Relaxed structures from a DFT study of an O vacancy near the interface of amorphous SiO2 on amorphous InGaZnO4 (model 2)

They can include metastable forms and reference structures, such as a clean host or a free molecule. Learned potentials proposed many of the starting structures, and made any amorphous part.

A periodic cell (Ga40In40O299Si70Zn40, charge +1, net moment 1 μB), relaxed in HSE06:
489
Lattice="11 11 0 -11 11 0 0 0 26.7144" pbc="T T T"
In -2.679 5.647 0.003
In 0.056 19.981 0.027
O -7.434 9.032 0.131
In 0.01 9.021 0.072
O 3.562 9.078 0.121
O -4.044 12.385 0.123
O 6.941 12.353 0.119
In -2.619 16.68 0.056
Zn -1.988 12.117 0.178
Zn 9.021 12.078 0.184
O -3.783 3.859 0.507
O -3.759 14.879 0.531
Zn -0.306 3.47 0.639
Zn -0.299 14.478 0.62
O -4.262 6.846 0.735
O 6.731 6.846 0.697
O -4.145 9.418 0.907
O 6.822 9.403 0.903
O 9.79 10.475 0.915
Zn 5.856 11.05 0.93
Zn -5.114 11.066 0.911
O -1.243 10.534 0.97
Ga -8.433 10.503 1.105
Ga 2.561 10.534 1.088
Zn 2.717 7.59 1.239
Zn 2.737 18.537 1.233
O -1.155 18.746 1.279
O -1.176 7.853 1.372
O -1.527 2.327 1.726
Zn 2.325 2.562 1.736
O 3.999 6.261 1.708
O -1.502 13.351 1.736
Zn 2.333 13.609 1.717
O 4.034 17.232 1.747
O 1.5 9.188 1.823
O -6.747 11 1.8
O 4.229 11.023 1.84
O 1.499 20.143 1.81
O -1.97 5.31 2.032
O 0.957 15.08 2.045
O 0.947 4.042 2.074
O 1.622 11.877 2.115
O -1.929 16.275 2.054
In 8.577 9.134 2.166
O -9.357 11.833 2.161
Zn -0.236 6.494 2.307
In -2.453 9.225 2.272
Zn -0.197 17.424 2.276
Zn -0.417 0.711 2.398
Zn -0.451 11.751 2.417
In -3.083 3.437 2.552
In -5.207 6.649 2.617
In 5.779 6.625 2.563
In -3.084 14.398 2.588
O 1.564 17.79 2.934
O 1.538 6.84 2.957
O -7.486 14.335 2.974
O 3.498 14.325 3.016
In 2.883 5.264 3.198
In 2.941 16.267 3.269
O 7.517 7.607 3.391
O 8.976 10.774 3.389
O -4.381 13.008 3.409
O 6.612 13.027 3.357
O -3.496 7.64 3.466
Ga -6.413 10.259 3.483
Ga 4.552 10.296 3.539
O -2.028 10.821 3.538
Ga 1.663 8.591 3.642
O -4.214 16.056 3.635
Ga 1.67 19.544 3.628
O -4.201 5.072 3.706
O -7.438 8.756 3.748
Ga -2.468 5.978 3.783
O 3.553 8.775 3.758
O -4.615 10.187 3.786
O 6.349 10.199 3.794
Ga -2.46 16.955 3.784
In 0.123 3.55 3.916
In 0.129 14.633 3.883
Zn -6.193 13.381 4.009
Zn 1.923 11.769 4.131
Zn 4.83 13.418 4.056
Ga 7.479 11.618 4.167
O 0.113 1.557 4.258
O -0.871 6.666 4.344
Zn -9.11 11.759 4.252
O 0.227 12.654 4.278
O -1.846 3.994 4.351
O 4.461 6.266 4.417
Ga -3.607 11.654 4.42
O -1.829 14.995 4.385
O -0.831 17.562 4.375
O -7.142 11.608 4.505
O 4.51 17.282 4.464
O 0.951 10.006 4.637
O 3.827 11.659 4.559
O 0.901 20.944 4.608
O 1.599 4.655 5.059
Zn -4.088 8.67 5.136
Zn 6.894 8.651 5.069
Zn 9.987 10.885 5.161
Zn -0.882 11.12 5.154
O 1.619 15.608 5.176
Ga -5.248 16.143 5.304
Ga 5.799 16.191 5.408
Ga -7.246 7.729 5.49
Ga 3.775 7.732 5.47
O 1.831 18.732 5.532
O 1.829 7.818 5.587
O 8.477 12.183 5.619
O -6.418 14.652 5.59
O 4.626 14.687 5.615
O -2.376 12.319 5.672
O 8.589 9.304 5.759
In 0.323 6.377 6.044
O -5.927 9.008 5.993
O 5.056 9.044 5.998
Ga 2.789 3.595 6.107
O 6.635 6.722 6.105
O -2.664 9.558 6.109
In 0.305 17.29 6.117
O -4.273 6.717 6.234
Ga 2.869 14.642 6.245
In -2.048 3.148 6.296
O -4.845 11.958 6.303
O -8.633 12.786 6.258
In -1.981 14.23 6.403
O -3.947 15.208 6.387
Ga 1.107 20.427 6.439
Ga 1.132 9.512 6.503
In -6.699 11.062 6.53
O -3.943 4.251 6.559
In 4.174 11.181 6.642
O 5.982 12.056 6.624
O 2.486 12.84 6.575
O 0.03 11.005 6.923
O -0.012 21.908 6.943
O -0.113 3.046 7.044
O -1.301 5.373 6.979
O 3.998 6.707 7.064
O -1.455 16.301 7.114
O 4.01 17.685 7.065
O -8.291 9.824 7.222
Ga 0.827 1.498 7.285
Zn -3.169 11.392 7.311
Zn -4.879 13.705 7.264
Ga -3.291 16.769 7.297
Ga -3.073 5.767 7.361
O 2.701 9.921 7.401
Zn 7.725 11.467 7.362
O -0.127 14.043 7.419
O -0.085 19.23 7.4
Ga -1.928 19.702 7.362
Zn -5.412 7.777 7.542
Zn 5.577 7.792 7.525
O -0.128 8.397 7.509
Ga 0.861 12.513 7.48
Zn 6.089 13.774 7.478
Ga -1.955 8.871 7.607
O 2.727 4.112 7.862
O 3.099 15.106 8.014
O -2.957 13.288 8.149
O 8.123 13.296 8.07
O 1.121 6.208 8.176
O 1.128 17.006 8.178
Ga 2.971 5.924 8.33
O -2.821 18.387 8.27
Zn 0.065 4.494 8.382
O -2.848 7.418 8.381
Ga 3.058 16.964 8.43
O 8.425 10.046 8.488
O -6.766 11.661 8.593
Zn -0.159 15.561 8.666
O -2.658 10.128 8.807
O 4.274 11.758 8.942
Zn 3.181 13.388 8.927
Zn -7.839 13.49 8.888
O 1.376 1.63 9.045
O -5.648 14.083 8.982
O -3.915 16.297 9.038
O -5.658 8.835 9.074
O 5.471 8.809 9.101
O -2.911 4.95 9.187
In -7.612 9.729 9.186
O 1.477 12.485 9.23
Ga 0.685 18.709 9.193
Ga 0.702 7.916 9.254
In 3.62 9.753 9.326
Zn 10.104 10.411 9.48
O 6.003 14.104 9.474
O 2.599 18.651 9.567
Ga -3.059 3.124 9.677
O 2.572 7.906 9.677
O 4.066 5.79 9.835
Ga -2.402 17.229 9.79
O 0.778 20.541 9.839
Ga -2.192 6.469 9.864
Ga -2.518 13.727 9.851
Ga -5.447 15.666 9.896
O 4.311 16.852 9.868
O 9.675 12.169 10.047
In 7.201 9.172 10.137
O 0.478 9.674 10.111
Zn -1.247 10.562 10.083
O -0.26 3.926 10.246
O -1.643 15.414 10.168
O -0.72 18.039 10.152
O -0.608 7.18 10.323
Ga 0.189 2.125 10.359
In -4.112 8.988 10.4
In -5.824 12.379 10.382
O -1.224 12.506 10.388
Ga 5.135 15.358 10.465
Ga 0.493 13.014 10.649
O -7.366 13.718 10.804
O 3.744 14.065 10.813
O 6.659 11.038 10.92
O 0.863 14.829 10.903
O -7.601 10.691 11.045
In 4.986 12.188 10.992
O -3.779 13.19 11.117
O -3.238 18.234 11.107
Ga 3.548 7.086 11.197
O 9.031 9.667 11.205
Ga 3.68 18.171 11.16
O -3.16 7.159 11.257
O 3.613 10.539 11.346
O -4.993 10.707 11.341
O 8.081 13.765 11.442
O -2.405 9.761 11.556
Ga 2.595 3.877 11.684
In -9.548 10.325 11.695
In 8.478 11.697 11.723
Ga 2.48 15.039 11.743
O -5.148 15.777 11.716
In 1.534 10.143 11.823
O -5.697 7.934 11.865
O 0.646 1.294 11.951
Zn -0.356 4.659 12.021
O 5.067 7.849 12.049
Zn -0.611 15.711 11.974
O 5.781 15.779 12.106
O 0.976 12.168 12.197
O 2.891 16.799 12.223
In -1.416 18.945 12.193
O 2.85 5.674 12.294
O -8.297 8.434 12.3
In -1.446 8.037 12.397
O 2.483 8.242 12.383
In -3.417 11.486 12.441
In -6.612 9.734 12.664
Zn -4.217 14.423 12.703
In -4.433 17.468 12.687
O -0.251 17.371 12.799
O -0.386 6.329 12.902
In -4.344 6.459 12.897
Zn 6.947 14.378 12.878
O 5.58 12.957 13.011
Zn 1.348 6.924 13.245
In 4.133 9.395 13.196
Zn 1.395 18.223 13.154
O 0.226 20.161 13.191
O 0.118 9.175 13.327
O 2.676 3.334 13.443
O -4.845 12.831 13.538
O 2.432 14.579 13.491
O -0.773 14.427 13.622
O -2.999 15.69 13.563
O -0.571 3.519 13.65
O 8.47 11.565 13.732
O -2.965 4.734 13.803
O -8.959 10.907 13.778
O -2.917 18.471 13.754
In 1.018 2.034 13.868
O 2.301 10.449 13.914
O -2.944 7.647 13.952
O -2.164 11.507 13.974
In 0.87 13.165 13.993
O -5.562 10.49 14.209
O 5.355 10.616 14.201
In 3.436 5.02 14.285
In 3.395 16.231 14.274
O 5.24 6.131 14.411
Si 5.323 12.19 14.446
Si 0.852 21.038 14.436
O -5.846 6.421 14.461
Si 0.971 9.834 14.558
Si -1.927 15.053 14.614
Si -1.712 4.129 14.662
Si -5.466 11.99 14.788
O 10.769 11.162 14.921
Si 9.137 10.908 15.004
O 2.088 17.687 15.022
O 2.108 6.405 15.127
O 0.07 11.054 15.149
O 3.888 12.687 15.061
O 8.97 9.323 15.184
Si -1.569 10.883 15.297
O -6.896 12.577 15.261
Si -2.928 19.01 15.275
Si -2.954 8.075 15.52
O 3.927 8.188 15.453
O -2.753 13.964 15.482
O -2.323 2.938 15.563
O -7.112 8.462 15.628
O -1.99 9.358 15.598
O 6.364 12.738 15.571
O 1.595 2.48 15.745
Si 5.228 7.198 15.652
O 6.494 8.161 15.667
O 1.299 8.794 15.741
O 1.296 20.102 15.66
O -1.021 5.111 15.774
Si -5.865 7.439 15.757
O 1.502 13.644 15.819
O -1.214 15.98 15.76
O -4.521 8.283 15.902
Si 2.443 7.709 16.036
Si 2.379 18.961 16.001
O -4.489 12.103 16.085
Si 3.056 13.547 16.118
O 3.816 4.004 16.207
Si -7.892 13.431 16.177
O 3.8 15.105 16.153
O 8.566 11.497 16.385
Si 7.766 12.887 16.357
Si -3.114 12.811 16.549
O -2.337 18.134 16.474
O -2.458 7.03 16.625
O -1.931 11.726 16.609
O 5.004 6.269 16.948
O -6.214 6.432 16.977
Si -1.559 5.795 17.137
Si -1.662 16.811 17.082
Si 4.604 4.782 17.448
Si 4.645 15.879 17.376
O 6.104 15.28 17.512
O 2.597 7.56 17.615
O 3.161 12.988 17.615
O 2.322 18.672 17.568
O -7.857 12.958 17.703
O -5.1 14.965 17.84
O 7.62 13.317 17.909
O -2.732 16.003 17.975
O -2.427 4.797 18.056
O -0.407 6.348 18.125
O -3.149 13.381 18.052
O -0.497 17.248 18.117
O 0.737 0.812 18.448
Si -3.64 3.817 18.428
O 0.758 11.829 18.397
Si -3.65 14.819 18.546
O 3.63 4.867 18.7
O 3.841 15.699 18.736
Si -8.988 12.787 18.832
Si 2.037 12.809 18.759
Si 2.501 18.952 19.146
Si 2.613 7.962 19.185
O -1.11 9.82 19.247
O 1.424 14.223 19.239
O 1.413 3.208 19.3
O -1.115 20.795 19.266
O 3.019 9.501 19.413
O -8.063 9.47 19.46
Si -0.128 11.098 19.555
Si 10.852 11.075 19.599
Si -0.114 6.619 19.701
Si -0.189 17.559 19.688
O 1.175 7.579 19.779
O 3.642 18.044 19.811
O 1.11 18.503 19.808
O 2.925 12.116 19.924
O 3.681 7.093 20.008
O -8.109 12.09 20.002
O 7.076 14.854 20.004
O -3.711 14.847 20.146
Si 3.789 5.503 20.19
Si 3.802 16.49 20.159
O -1.064 12.17 20.349
O -1.096 1.152 20.371
O -1.27 7.483 20.443
O 0.054 16.134 20.44
O -1.34 18.444 20.421
O 0.125 5.197 20.455
Si -8.449 10.611 20.547
Si 2.587 10.643 20.487
Si -1.679 9.039 20.594
O 0.991 10.556 20.604
Si 1.232 15.03 20.627
Si -1.715 20.01 20.597
Si 1.248 4.043 20.675
O -10.045 10.55 20.676
O 5.233 5.279 20.798
O 5.176 16.383 20.949
O -3.266 9.09 20.958
O 7.698 9.08 20.952
O 2.587 15.845 20.987
O 2.627 4.812 21.061
Si -4.54 15.446 21.396
Si 6.422 15.46 21.355
O 0.962 2.934 21.815
O -1.142 10.019 21.825
O 9.815 9.989 21.836
Si -1.581 11.623 21.794
Si 9.394 11.601 21.816
O 1.001 13.91 21.772
O 3.226 10.492 21.93
O -3.196 11.556 21.935
O 7.776 11.552 21.935
O -7.775 10.446 21.974
O -3.548 5.382 22.151
Si -3.713 10.022 22.237
Si 7.261 10.017 22.233
O 5.845 14.243 22.241
O -3.634 16.438 22.248
O -5.303 9.889 22.326
O 5.674 9.866 22.324
O -5.168 14.245 22.263
O -0.931 12.553 22.934
O -0.944 1.522 22.959
Si -6.572 10.593 23.014
Si 4.411 10.595 22.994
Si 0.472 2.28 23.2
Si 0.493 13.292 23.168
O -2.187 7.362 23.34
O -2.193 18.386 23.347
O -1.336 4.968 23.407
O -6.143 12.096 23.389
O 4.865 12.089 23.372
O -1.349 15.99 23.408
Si -2.715 5.828 23.459
Si -2.722 16.858 23.506
Si -5.713 13.62 23.623
Si 5.297 13.613 23.598
O -3.108 9.698 23.716
O 7.873 9.717 23.713
O -9.6 12.223 24.028
O 1.402 12.231 24.012
O 3.948 14.346 24.172
O -7.059 14.356 24.198
O 0.513 14.492 24.229
O 0.492 3.469 24.278
O 0.951 5.996 24.326
O 3.889 9.882 24.332
O 0.968 17.008 24.292
Si -2.102 8.604 24.375
O -7.062 9.884 24.366
Si -2.106 19.637 24.37
Si -0.207 4.883 24.529
Si -0.195 15.897 24.506
O 6.448 13.772 24.737
O -3.474 5.566 24.83
O 3.232 7.333 24.817
O -0.666 9.093 24.846
O -4.554 13.798 24.752
O 3.265 18.329 24.789
O -0.658 20.106 24.819
O -3.438 16.604 24.899
Si 2.077 6.367 25.422
O 5.598 8.309 25.437
Si -6.953 8.634 25.365
Si 4.018 8.651 25.352
Si 2.104 17.364 25.382
O -5.374 8.297 25.463
Si 1.208 12.271 25.636
Si 1.227 1.261 25.656
Si 3.466 3.515 25.729
Si 3.467 14.505 25.7
O -2.802 8.093 25.782
O -2.814 19.155 25.778
O 2.779 4.957 25.944
O 2.801 15.956 25.912
O -0.75 15.897 26.049
O -0.786 4.887 26.063
O -0.195 1.799 26.2
O -0.217 12.82 26.164
O 2.362 13.378 26.249
O -9.417 10.806 26.257
O 1.552 10.819 26.251
O -8.621 13.367 26.27
Si 6.344 13.814 26.353
Si -4.644 13.853 26.37
Si -4.214 8.194 26.549
Si 6.76 8.197 26.518
O 1.341 7.146 26.627
O 1.372 18.135 26.595
O 4.748 14.115 26.654
O -6.239 14.15 26.675

A periodic cell (Ga40In40O299Si70Zn40), relaxed in HSE06:
489
Lattice="11 11 0 -11 11 0 0 0 26.7144" pbc="T T T"
In -2.693 5.664 0.025
In 0.027 20 0.042
O -7.456 9.045 0.136
In -0.001 9.027 0.095
O 3.53 9.075 0.123
O -4.056 12.395 0.139
O 6.931 12.366 0.112
In -2.634 16.695 0.07
Zn -2 12.127 0.215
Zn 8.998 12.097 0.179
O -3.795 3.87 0.509
O -3.769 14.889 0.535
Zn -0.328 3.48 0.648
Zn -0.31 14.49 0.634
O -4.284 6.863 0.747
O 6.721 6.861 0.72
O -4.158 9.435 0.919
O 6.809 9.42 0.902
O 9.759 10.497 0.927
Zn 5.854 11.074 0.946
O -1.252 10.541 0.994
Zn -5.124 11.086 0.952
Ga -8.447 10.511 1.102
Ga 2.541 10.539 1.116
Zn 2.694 7.586 1.246
Zn 2.703 18.552 1.241
O -1.197 18.775 1.288
O -1.195 7.855 1.388
O -1.551 2.336 1.725
Zn 2.301 2.589 1.734
O 3.986 6.268 1.719
Zn 2.317 13.588 1.738
O 3.999 17.244 1.731
O 1.474 9.184 1.825
O -6.768 11.01 1.814
O 4.22 11.021 1.831
O -1.515 13.369 1.76
O 1.469 20.162 1.812
O -1.987 5.324 2.041
O 0.92 4.058 2.077
O -9.374 11.849 2.133
O 0.951 15.074 2.051
O -1.946 16.299 2.074
In 8.543 9.165 2.195
O 1.622 11.867 2.164
Zn -0.255 6.487 2.317
In -2.47 9.228 2.289
Zn -0.246 17.474 2.313
Zn -0.441 0.73 2.387
Zn -0.444 11.751 2.443
In -3.105 3.44 2.564
In 5.76 6.644 2.587
In -5.246 6.653 2.62
In -3.101 14.419 2.601
O 1.528 17.808 2.934
O 1.515 6.84 2.959
O 3.513 14.341 2.972
O -7.499 14.353 2.96
In 2.88 5.281 3.228
In 2.901 16.264 3.248
O 6.596 13.021 3.347
O 7.497 7.629 3.427
O 8.97 10.774 3.44
O -4.4 13.022 3.41
O -3.525 7.648 3.474
Ga -6.44 10.278 3.507
Ga 4.546 10.29 3.527
Ga 1.635 8.6 3.65
O -2.052 10.823 3.551
Ga 1.641 19.561 3.636
O -4.233 5.073 3.694
O -7.469 8.776 3.736
O 3.529 8.779 3.749
O -4.231 16.068 3.651
Ga -2.503 5.985 3.794
O -4.64 10.211 3.788
O 6.351 10.198 3.761
Ga -2.486 16.968 3.816
In 0.119 3.594 3.94
In 0.094 14.632 3.875
Zn -6.209 13.413 4.018
Zn 4.808 13.413 4.048
O 0.151 1.595 4.228
Ga 7.441 11.634 4.226
Zn -9.102 11.77 4.202
O -1.857 4.031 4.346
Zn 1.915 11.822 4.259
O 0.17 12.654 4.262
O 4.465 6.289 4.423
O -0.908 6.668 4.387
Ga -3.617 11.666 4.414
O -1.849 15.033 4.404
O 4.467 17.297 4.436
O -0.884 17.648 4.402
O -7.169 11.639 4.514
O 0.926 10.021 4.639
O 3.853 11.649 4.551
O 0.893 20.98 4.611
O 1.597 4.671 5.079
Zn -4.132 8.69 5.138
Zn 6.871 8.673 5.09
Zn 10.058 11.031 5.138
O 1.563 15.639 5.138
Zn -0.908 11.129 5.176
Ga -5.257 16.154 5.332
Ga 5.728 16.168 5.387
Ga -7.274 7.743 5.475
Ga 3.736 7.748 5.468
O 1.801 18.765 5.527
O 1.794 7.813 5.568
O 8.547 12.276 5.57
O -6.443 14.683 5.575
O 4.54 14.707 5.559
O -2.409 12.336 5.677
O -5.969 9.037 5.98
O 5.042 9.041 5.983
O 8.397 9.502 5.964
In 0.259 6.398 6.09
O 6.649 6.724 6.127
O -2.703 9.573 6.109
In 0.28 17.312 6.12
Ga 2.788 3.636 6.156
O -4.358 6.705 6.204
Ga 2.796 14.633 6.209
In -2.075 3.207 6.3
O -4.884 11.979 6.354
O 6.09 12.01 6.444
O -8.601 12.816 6.355
O 2.389 12.822 6.363
In -1.984 14.241 6.426
O -3.967 15.213 6.422
Ga 1.092 20.466 6.449
O -4.002 4.211 6.526
Ga 1.113 9.515 6.497
In -6.762 11.138 6.568
In 4.242 11.147 6.624
O 0.011 11.002 6.939
O -0.005 21.97 6.94
O -0.108 3.086 6.992
O 3.971 6.705 7.036
O 3.981 17.695 7.039
O -1.439 5.352 7.072
O -1.456 16.312 7.119
O -8.31 9.841 7.25
Zn 7.797 11.344 7.221
Ga 0.825 1.55 7.335
O 2.702 9.885 7.348
Zn -3.192 11.399 7.32
Zn -4.849 13.706 7.347
Ga -3.283 16.775 7.33
Ga -3.234 5.76 7.364
O -0.118 14.04 7.407
O -0.106 19.278 7.401
Zn -5.463 7.808 7.531
Zn 5.562 7.763 7.503
O -0.159 8.365 7.473
Ga 0.892 12.514 7.461
Zn 6.18 13.647 7.5
Ga -1.932 19.757 7.454
Ga -1.98 8.873 7.596
O 2.775 4.158 7.904
O 2.934 15.103 7.974
O 1.066 6.143 8.136
O 8.157 13.254 8.083
O -2.941 13.294 8.165
O 1.114 17.055 8.166
O -2.899 7.431 8.338
O -2.807 18.402 8.32
Zn -0.023 4.495 8.369
Ga 2.961 5.995 8.364
Ga 3.064 16.94 8.412
O 8.466 10.097 8.623
O -6.826 11.69 8.644
Zn -0.065 15.533 8.667
O -2.654 10.133 8.81
O 4.365 11.655 8.755
Zn -7.841 13.537 8.927
Zn 3.386 13.454 8.957
O 1.304 1.767 9.111
O 5.474 8.744 9.084
O -5.645 8.865 9.07
O 1.617 12.463 9.145
O -5.618 14.058 9.068
O -3.865 16.276 9.071
O -3.454 5.06 9.242
Ga 0.657 7.857 9.231
In -7.597 9.722 9.207
O 5.519 14.039 9.249
Ga 0.709 18.728 9.195
In 3.628 9.723 9.268
O 2.547 7.793 9.576
O 2.621 18.636 9.567
Zn 10.088 10.461 9.664
Ga -2.391 2.753 9.756
O 4.146 5.814 9.809
Ga -2.316 6.428 9.813
O 4.406 16.847 9.779
Ga -2.337 17.2 9.811
Ga -2.43 13.718 9.858
Ga -5.409 15.661 9.941
O 0.782 20.568 9.86
O -0.867 3.861 10.074
O 0.443 9.573 10.119
Zn -1.217 10.595 10.069
Ga 5.799 15.646 10.051
O -0.671 7.044 10.224
In 7.184 9.063 10.162
O -1.554 15.417 10.159
O -0.69 18.086 10.178
O 9.725 12.263 10.315
O -1.074 12.528 10.257
In -4.089 9.049 10.388
In -5.897 12.387 10.464
Ga 0.343 2.262 10.593
Ga 0.664 13.011 10.578
In 5.161 12.32 10.841
O 3.586 13.653 10.924
O -7.416 13.764 10.851
O 0.986 14.83 10.877
O -7.57 10.671 11.076
O 6.507 10.805 11.11
Ga 3.764 18.108 11.127
O -3.175 18.191 11.143
Ga 3.603 7.031 11.184
O -3.152 7.224 11.227
O 3.608 10.524 11.225
O -3.658 13.2 11.155
O 7.539 13.459 11.208
O 9.023 9.661 11.286
O -4.978 10.739 11.353
O -2.361 9.785 11.551
Ga 2.37 3.812 11.706
In -9.502 10.242 11.736
Ga 2.665 14.956 11.709
In 1.573 10.132 11.769
O -5.101 15.772 11.754
O -5.669 7.948 11.871
In 8.286 11.568 11.872
O 5.931 15.83 11.865
Zn -0.144 4.597 11.995
O 5.14 7.812 12.009
Zn -0.474 15.665 11.952
O 0.722 1.186 12.07
O 0.936 12.12 12.158
O 3.01 16.734 12.2
In -1.362 18.911 12.222
O 2.868 5.62 12.258
In -1.39 8.005 12.318
O 2.557 8.221 12.301
O -8.267 8.356 12.264
In -3.389 11.486 12.45
In -6.634 9.706 12.729
Zn -4.135 14.418 12.708
In -4.37 17.45 12.733
O -0.306 6.298 12.811
Zn 6.904 14.405 12.814
O -0.198 17.326 12.805
In -4.31 6.468 12.852
In 4.229 9.457 13.01
Zn 1.462 18.145 13.126
Zn 1.409 6.937 13.208
O 5.707 12.955 13.185
O 0.278 20.089 13.242
O 0.179 9.113 13.292
O 2.629 3.324 13.486
O -4.831 12.842 13.539
O 2.46 14.558 13.485
O -0.729 14.433 13.618
O -2.964 15.718 13.595
O -0.635 3.449 13.655
O -2.948 4.746 13.673
O 2.351 10.418 13.846
O -8.767 10.698 13.8
O 8.614 11.625 13.834
O -2.863 18.518 13.787
In 0.983 2.035 13.938
O -2.869 7.624 13.905
In 0.914 13.141 13.938
O -2.115 11.567 13.962
In 3.489 5.007 14.223
O -5.504 10.486 14.213
O 5.393 10.55 14.201
In 3.42 16.177 14.272
O 5.275 6.136 14.422
O -5.793 6.341 14.429
Si 1.028 9.808 14.507
Si 5.392 12.111 14.541
Si 0.981 20.941 14.462
Si -1.777 4.115 14.623
Si -1.873 15.064 14.614
Si -5.423 11.988 14.791
O -0.07 0.108 14.928
O 2.126 17.621 15.036
O 2.158 6.402 15.082
Si 9.291 10.928 15.078
O 0.121 11.03 15.092
O 3.948 12.615 15.135
O 8.986 9.371 15.278
Si -1.515 10.903 15.262
O -6.857 12.554 15.282
Si -2.887 19.036 15.316
O -2.551 3.018 15.519
Si -2.899 8.082 15.46
O 3.968 8.181 15.503
O -1.977 9.389 15.54
O -2.705 13.976 15.482
O -7.055 8.368 15.621
Si 5.257 7.196 15.673
Si -5.794 7.358 15.725
O 6.537 8.142 15.713
O 1.344 8.79 15.713
O 1.348 20.02 15.727
O 1.614 2.412 15.799
O -1.071 5.065 15.758
O -4.474 8.242 15.832
O 6.403 12.445 15.781
O 1.526 13.571 15.789
O -1.164 15.98 15.773
Si 2.478 7.694 16.015
Si 2.44 18.878 16.026
O -4.431 12.103 16.079
Si 3.07 13.497 16.127
O 3.835 3.993 16.188
Si -7.856 13.417 16.184
O 3.814 15.063 16.152
Si 7.818 12.852 16.419
O 8.854 11.621 16.455
Si -3.055 12.812 16.539
O -2.269 18.147 16.494
O -2.377 7.079 16.59
O -1.86 11.736 16.589
O 5.045 6.245 16.96
O -6.065 6.345 16.957
Si -1.584 5.786 17.115
Si -1.631 16.803 17.091
Si 4.628 4.759 17.435
Si 4.623 15.827 17.398
O 2.57 7.516 17.601
O 3.146 13.002 17.649
O 2.437 18.586 17.596
O -7.814 12.968 17.722
O 5.987 15.09 17.701
O -5.081 14.927 17.825
O -2.553 4.863 18.01
O 7.736 13.306 17.969
O -3.098 13.378 18.047
O -2.725 16.005 17.966
O -0.425 6.271 18.132
O -0.471 17.217 18.141
O 0.761 0.803 18.44
O 0.746 11.819 18.408
Si -3.634 3.778 18.487
Si -3.631 14.808 18.535
O 3.655 4.837 18.691
O 3.691 15.798 18.687
Si -8.968 12.786 18.826
Si 2.021 12.8 18.781
Si 2.596 7.934 19.163
Si 2.535 18.944 19.168
O 1.413 3.2 19.294
O -1.128 9.809 19.254
O 1.405 14.206 19.277
O -1.112 20.794 19.26
O -8.048 9.476 19.438
O 3 9.475 19.399
Si -0.138 11.08 19.56
Si 10.864 11.07 19.586
Si -0.127 6.589 19.698
Si -0.169 17.561 19.703
O 1.159 7.553 19.763
O 1.118 18.525 19.792
O 2.908 12.091 19.94
O 3.643 18.068 19.927
O 3.67 7.074 19.989
O -8.104 12.09 20.01
O -3.787 3.809 20.084
O -3.706 14.845 20.137
Si 3.796 5.486 20.174
Si 3.789 16.488 20.155
O -1.078 1.151 20.361
O -1.281 7.464 20.436
O -1.063 12.156 20.362
O -1.325 18.447 20.428
O 0.121 5.178 20.471
Si -8.442 10.606 20.538
Si 2.575 10.611 20.483
O 0.088 16.152 20.48
Si -1.688 9.02 20.6
O 0.979 10.522 20.603
Si -1.708 20.011 20.593
Si 1.253 4.03 20.671
O -10.038 10.534 20.663
Si 1.244 15.024 20.661
O 5.236 5.277 20.798
O 5.218 16.313 20.817
O 7.703 9.079 20.948
O 2.633 4.799 21.048
O -3.274 9.069 20.972
O 2.617 15.81 21.024
Si -4.536 15.44 21.39
Si 6.445 15.44 21.36
O 0.973 2.922 21.813
O -1.151 10.001 21.832
O 9.819 9.993 21.83
Si -1.586 11.607 21.802
Si 9.398 11.604 21.801
O 0.995 13.908 21.803
O 3.218 10.454 21.926
O -3.202 11.543 21.932
O 7.779 11.553 21.914
O -7.774 10.429 21.966
O -3.603 5.416 22.189
Si -3.719 10.012 22.245
Si 7.261 10.021 22.222
O 5.821 14.252 22.25
O -3.634 16.433 22.248
O -5.308 9.878 22.338
O 5.674 9.876 22.315
O -5.16 14.24 22.262
O -0.951 1.527 22.948
O -0.944 12.539 22.945
Si -6.579 10.589 23.015
Si 4.403 10.589 22.989
Si 0.464 2.282 23.197
Si 0.475 13.286 23.191
O -1.372 4.967 23.417
O -2.193 7.369 23.363
O -6.151 12.096 23.377
O 4.84 12.092 23.357
O -1.359 15.994 23.418
O -2.209 18.389 23.352
Si -2.741 5.842 23.483
Si -2.734 16.86 23.513
Si -5.715 13.618 23.621
Si 5.271 13.614 23.602
O -3.114 9.705 23.727
O 7.867 9.727 23.706
O -9.612 12.228 24.03
O 1.385 12.227 24.035
O 3.923 14.344 24.18
O -7.061 14.355 24.193
O 0.472 3.476 24.268
O 0.925 6 24.325
O 3.893 9.883 24.335
O 0.484 14.487 24.252
O 0.957 17.005 24.297
Si -2.111 8.614 24.395
O -7.079 9.891 24.368
Si -2.124 19.641 24.374
Si -0.232 4.885 24.53
Si -0.21 15.901 24.519
O 6.427 13.777 24.735
O 3.205 7.343 24.81
O -4.56 13.791 24.755
O 3.252 18.335 24.798
O -0.678 20.111 24.828
O -3.496 5.586 24.857
O -0.676 9.102 24.867
O -3.45 16.606 24.906
Si 2.056 6.371 25.418
Si -6.97 8.644 25.373
Si 3.997 8.652 25.36
Si 2.087 17.372 25.391
O -5.389 8.314 25.474
O 5.575 8.298 25.452
Si 1.212 1.269 25.658
Si 3.458 3.521 25.723
Si 1.193 12.276 25.66
Si 3.449 14.511 25.712
O -2.818 8.108 25.798
O 8.162 8.16 25.776
O 2.769 4.963 25.928
O 2.783 15.963 25.918
O -0.807 4.889 26.065
O -0.766 15.909 26.061
O -0.209 1.811 26.201
O -0.232 12.826 26.187
O 2.369 2.376 26.262
O -9.437 10.812 26.254
O 1.536 10.827 26.275
O 2.348 13.383 26.262
Si 6.33 13.828 26.354
Si -4.653 13.86 26.375
Si 6.743 8.206 26.529
O 1.321 7.141 26.629
Si -4.232 8.21 26.563
O 1.348 18.151 26.593
O 4.736 14.127 26.656
O -6.249 14.16 26.67
